Relaxed structures from a DFT study of Si3Ge (P-4m2) with In on 0.694% of the Si sites (2.5×10²⁰ cm⁻³); ordered alloy, periodic array of neutral dopants, site beside 2 Si and 2 Ge, at the undoped r2SCAN lattice

They can include metastable forms, forms that only their symmetry keeps from distorting, and reference structures, such as a clean host or a free molecule. Many lattices were held, and may come from another functional.

A doped cell (48 Ge, 1 In and 143 Si atoms), relaxed in r2SCAN on the undoped crystal's lattice:
192
Lattice="15.5421 0 0 0 15.5421 0 0 0 16.4779" pbc="T T T"
Ge 3.88 0.002 0.001
Ge 11.663 0.002 0.001
Ge 3.88 3.884 0.001
Ge 11.663 3.884 0.001
Ge 0 7.783 -0.001
Ge 3.886 7.769 0.003
Ge 7.771 7.77 0.001
Ge 11.657 7.769 0.003
Ge 0 11.645 -0.001
Ge 3.886 11.658 0.003
Ge 7.771 11.658 0.001
Ge 11.657 11.658 0.003
In 0 1.943 1.428
Si 3.922 1.943 1.411
Si 7.771 1.943 1.404
Si 11.62 1.943 1.411
Si 0 5.841 1.392
Si 3.885 5.826 1.402
Si 7.771 5.826 1.403
Si 11.658 5.826 1.402
Si 0 9.714 1.404
Si 3.884 9.714 1.402
Si 7.771 9.714 1.403
Si 11.658 9.714 1.402
Si 0 13.586 1.392
Si 3.885 13.602 1.402
Si 7.771 13.602 1.403
Si 11.658 13.602 1.402
Si 5.849 1.943 2.747
Si 9.693 1.943 2.747
Si 1.943 5.819 2.744
Si 5.827 5.827 2.744
Si 9.716 5.827 2.744
Si 13.599 5.819 2.744
Si 1.942 9.714 2.748
Si 5.827 9.714 2.745
Si 9.715 9.714 2.745
Si 13.6 9.714 2.748
Si 1.943 13.609 2.744
Si 5.827 13.601 2.744
Si 9.716 13.601 2.744
Si 13.599 13.609 2.744
Si 2.085 1.943 2.844
Si 13.457 1.943 2.844
Si 1.979 3.895 4.124
Si 5.828 3.888 4.092
Si 9.714 3.888 4.092
Si 13.563 3.895 4.124
Si 1.945 7.765 4.087
Si 5.827 7.769 4.086
Si 9.716 7.769 4.086
Si 13.597 7.765 4.087
Si 1.945 11.663 4.087
Si 5.827 11.658 4.086
Si 9.716 11.658 4.086
Si 13.597 11.663 4.087
Si 1.979 15.533 4.124
Si 5.828 15.54 4.092
Si 9.714 15.54 4.092
Si 13.563 15.533 4.124
Ge 0 0.004 5.486
Ge 0 3.882 5.486
Ge 3.905 3.908 5.528
Ge 7.771 3.89 5.493
Ge 11.637 3.908 5.528
Ge 0 7.768 5.487
Ge 3.887 7.769 5.494
Ge 7.771 7.768 5.483
Ge 11.656 7.769 5.494
Ge 0 11.659 5.487
Ge 3.887 11.659 5.494
Ge 7.771 11.659 5.483
Ge 11.656 11.659 5.494
Ge 3.905 15.52 5.528
Ge 7.771 15.537 5.493
Ge 11.637 15.52 5.528
Si 0 1.943 6.895
Si 3.891 1.943 6.904
Si 7.771 1.943 6.889
Si 11.651 1.943 6.904
Si 0 5.826 6.893
Si 3.901 5.844 6.92
Si 7.771 5.833 6.896
Si 11.642 5.844 6.92
Si 0 9.714 6.888
Si 3.888 9.714 6.892
Si 7.771 9.714 6.877
Si 11.654 9.714 6.892
Si 0 13.602 6.893
Si 3.901 13.584 6.92
Si 7.771 13.595 6.896
Si 11.642 13.584 6.92
Si 1.943 1.943 8.24
Si 5.835 1.943 8.242
Si 9.707 1.943 8.242
Si 13.599 1.943 8.24
Si 1.943 5.832 8.241
Si 13.599 5.832 8.241
Si 1.942 9.714 8.232
Si 5.838 9.714 8.227
Si 9.704 9.714 8.227
Si 13.6 9.714 8.232
Si 1.943 13.596 8.241
Si 13.599 13.596 8.241
Si 5.84 5.839 8.254
Si 9.702 5.839 8.254
Si 5.84 13.589 8.254
Si 9.702 13.589 8.254
Si 5.835 -0.001 9.583
Si 9.707 -0.001 9.583
Si 1.944 3.887 9.582
Si 5.835 3.886 9.583
Si 9.707 3.886 9.583
Si 13.598 3.887 9.582
Si 1.94 7.775 9.583
Si 5.843 7.785 9.584
Si 9.699 7.785 9.584
Si 13.602 7.775 9.583
Si 5.843 11.643 9.584
Si 9.699 11.643 9.584
Si 1.94 11.652 9.583
Si 13.602 11.652 9.583
Si 1.944 15.54 9.582
Si 13.598 15.54 9.582
Ge 0 -0.001 10.984
Ge 3.89 -0.001 10.981
Ge 7.771 0 10.995
Ge 11.652 -0.001 10.981
Ge 0 3.887 10.984
Ge 3.89 3.887 10.981
Ge 7.771 3.886 10.995
Ge 11.652 3.887 10.981
Ge 0 7.776 10.988
Ge 3.894 7.78 10.969
Ge 7.771 7.78 11.001
Ge 11.648 7.78 10.969
Ge 3.894 11.647 10.969
Ge 7.771 11.648 11.001
Ge 11.648 11.647 10.969
Ge 0 11.651 10.988
Si 0 1.943 12.386
Si 3.887 1.943 12.384
Si 7.771 1.943 12.394
Si 11.655 1.943 12.384
Si 0 5.83 12.386
Si 3.897 5.842 12.366
Si 7.771 5.831 12.394
Si 11.645 5.842 12.366
Si 0 9.714 12.398
Si 3.889 9.714 12.384
Si 7.771 9.714 12.407
Si 11.653 9.714 12.384
Si 0 13.597 12.386
Si 3.897 13.585 12.366
Si 7.771 13.597 12.394
Si 11.645 13.585 12.366
Si 1.944 1.943 13.726
Si 5.827 1.943 13.735
Si 9.716 1.943 13.735
Si 13.598 1.943 13.726
Si 1.963 5.845 13.703
Si 5.825 5.83 13.73
Si 9.717 5.83 13.73
Si 13.579 5.845 13.703
Si 1.948 9.714 13.731
Si 5.825 9.714 13.738
Si 9.718 9.714 13.738
Si 13.594 9.714 13.731
Si 1.963 13.582 13.703
Si 5.825 13.597 13.73
Si 9.717 13.597 13.73
Si 13.579 13.582 13.703
Si 1.956 3.912 15.042
Si 13.586 3.912 15.042
Si 1.956 15.515 15.042
Si 13.586 15.515 15.042
Si 5.823 3.888 15.076
Si 9.719 3.888 15.076
Si 1.946 7.771 15.075
Si 5.827 7.77 15.078
Si 9.715 7.77 15.078
Si 13.596 7.771 15.075
Si 1.946 11.657 15.075
Si 5.827 11.657 15.078
Si 9.715 11.657 15.078
Si 13.596 11.657 15.075
Si 5.823 15.54 15.076
Si 9.719 15.54 15.076
Ge 0 3.994 16.374
Ge 0 15.434 16.374
Ge 7.771 0.002 16.476
Ge 7.771 3.884 16.476

A doped cell (48 Ge, 1 In and 143 Si atoms), relaxed in r2SCAN on the undoped crystal's lattice:
192
Lattice="15.5421 0 0 0 15.5421 0 0 0 16.4779" pbc="T T T"
Ge -0.001 7.766 0.003
Ge 3.887 7.766 0.003
Ge 7.77 7.769 0.004
Ge 11.657 7.769 0.004
Ge -0.001 11.662 0.003
Ge 3.887 11.662 0.003
Ge 7.77 11.659 0.004
Ge 11.657 11.659 0.004
Si 4.014 1.943 1.308
Si 15.413 1.943 1.308
Si 7.792 1.943 1.403
Si 11.635 1.943 1.403
Si 0.002 5.82 1.405
Si 3.883 5.82 1.405
Si 7.769 5.826 1.404
Si 11.658 5.826 1.404
Si -0.001 9.714 1.401
Si 3.887 9.714 1.401
Si 7.77 9.714 1.404
Si 11.657 9.714 1.404
Si 0.002 13.607 1.405
Si 3.883 13.607 1.405
Si 7.769 13.602 1.404
Si 11.658 13.602 1.404
In 1.943 1.943 2.746
Si 5.861 1.943 2.733
Si 9.714 1.943 2.748
Si 13.567 1.943 2.733
Si 5.826 5.826 2.746
Si 9.714 5.828 2.746
Si 13.602 5.826 2.746
Si 1.943 9.714 2.744
Si 5.828 9.714 2.747
Si 9.714 9.714 2.746
Si 13.6 9.714 2.747
Si 5.826 13.602 2.746
Si 9.714 13.6 2.746
Si 13.602 13.602 2.746
Si 1.943 5.861 2.76
Si 1.943 13.567 2.76
Si 5.82 0.002 4.088
Si 9.714 -0.001 4.091
Si 13.607 0.002 4.088
Si 5.82 3.883 4.088
Si 9.714 3.887 4.091
Si 13.607 3.883 4.088
Si 1.943 7.792 4.09
Si 5.826 7.769 4.088
Si 9.714 7.77 4.089
Si 13.602 7.769 4.088
Si 1.943 11.635 4.09
Si 5.826 11.658 4.088
Si 9.714 11.657 4.089
Si 13.602 11.658 4.088
Si 1.943 4.014 4.184
Si 1.943 15.413 4.184
Ge 7.766 -0.001 5.49
Ge 11.662 -0.001 5.49
Ge 3.898 3.916 5.526
Ge 7.766 3.887 5.49
Ge 11.662 3.887 5.49
Ge 15.529 3.916 5.526
Ge 0 7.77 5.494
Ge 3.886 7.77 5.494
Ge 7.769 7.77 5.488
Ge 11.659 7.77 5.488
Ge 0 11.658 5.494
Ge 3.886 11.658 5.494
Ge 7.769 11.657 5.488
Ge 11.659 11.657 5.488
Ge 3.898 15.511 5.526
Ge 15.529 15.511 5.526
Si 0.002 1.943 6.893
Si 3.883 1.943 6.893
Si 7.767 1.943 6.891
Si 11.661 1.943 6.891
Si 3.906 5.846 6.927
Si 7.771 5.83 6.894
Si 11.657 5.83 6.894
Si 15.522 5.846 6.927
Si 3.888 9.714 6.895
Si 7.769 9.714 6.888
Si 11.659 9.714 6.888
Si 15.54 9.714 6.895
Si 3.906 13.581 6.927
Si 7.771 13.597 6.894
Si 11.657 13.597 6.894
Si 15.522 13.581 6.927
Si 1.943 1.943 8.24
Si 5.826 1.943 8.238
Si 9.714 1.943 8.23
Si 13.602 1.943 8.238
Si 1.943 5.834 8.244
Si 9.714 5.831 8.235
Si 1.943 9.714 8.236
Si 5.831 9.714 8.238
Si 9.714 9.714 8.224
Si 13.597 9.714 8.238
Si 1.943 13.594 8.244
Si 9.714 13.597 8.235
Si 5.843 5.842 8.26
Si 13.585 5.842 8.26
Si 5.843 13.586 8.26
Si 13.585 13.586 8.26
Si 5.831 0 9.584
Si 9.714 0.001 9.574
Si 13.597 0 9.584
Si 1.943 3.887 9.583
Si 5.831 3.886 9.584
Si 9.714 3.885 9.574
Si 13.597 3.886 9.584
Si 1.943 7.776 9.587
Si 5.837 7.782 9.596
Si 9.714 7.779 9.572
Si 13.591 7.782 9.596
Si 5.837 11.646 9.596
Si 9.714 11.649 9.572
Si 13.591 11.646 9.596
Si 1.943 11.652 9.587
Si 1.943 15.541 9.583
Ge -0.001 -0.001 10.985
Ge 3.886 -0.001 10.985
Ge 7.776 -0.001 10.983
Ge 11.652 -0.001 10.983
Ge -0.001 3.886 10.985
Ge 3.886 3.886 10.985
Ge 7.776 3.886 10.983
Ge 11.652 3.886 10.983
Ge -0.001 7.776 10.987
Ge 3.886 7.776 10.987
Ge 7.783 7.783 10.985
Ge 11.645 7.783 10.985
Ge 7.783 11.645 10.985
Ge 11.645 11.645 10.985
Ge -0.001 11.652 10.987
Ge 3.886 11.652 10.987
Si 3.887 1.943 12.387
Si 7.776 1.943 12.384
Si 11.652 1.943 12.384
Si 15.541 1.943 12.387
Si 0 5.831 12.386
Si 3.886 5.831 12.386
Si 7.782 5.837 12.375
Si 11.646 5.837 12.375
Si 0.001 9.714 12.396
Si 3.885 9.714 12.396
Si 7.779 9.714 12.398
Si 11.649 9.714 12.398
Si 0 13.597 12.386
Si 3.886 13.597 12.386
Si 7.782 13.591 12.375
Si 11.646 13.591 12.375
Si 1.943 1.943 13.731
Si 5.834 1.943 13.726
Si 9.714 1.943 13.735
Si 13.594 1.943 13.726
Si 1.943 5.826 13.732
Si 5.842 5.843 13.711
Si 9.714 5.831 13.732
Si 13.586 5.843 13.711
Si 1.943 9.714 13.74
Si 5.831 9.714 13.735
Si 9.714 9.714 13.747
Si 13.597 9.714 13.735
Si 1.943 13.602 13.732
Si 5.842 13.585 13.711
Si 9.714 13.597 13.732
Si 13.586 13.585 13.711
Si 5.846 3.906 15.044
Si 13.581 3.906 15.044
Si 5.846 15.522 15.044
Si 13.581 15.522 15.044
Si 1.943 0.002 15.077
Si 1.943 3.883 15.077
Si 9.714 3.888 15.075
Si 1.943 7.767 15.08
Si 5.83 7.771 15.076
Si 9.714 7.769 15.082
Si 13.597 7.771 15.076
Si 1.943 11.661 15.08
Si 5.83 11.657 15.076
Si 9.714 11.659 15.082
Si 13.597 11.657 15.076
Si 9.714 15.54 15.075
Ge 3.916 3.898 16.444
Ge 15.511 3.898 16.444
Ge 3.916 15.529 16.444
Ge 15.511 15.529 16.444
Ge 7.77 0 16.476
Ge 11.658 0 16.476
Ge 7.77 3.886 16.476
Ge 11.658 3.886 16.476
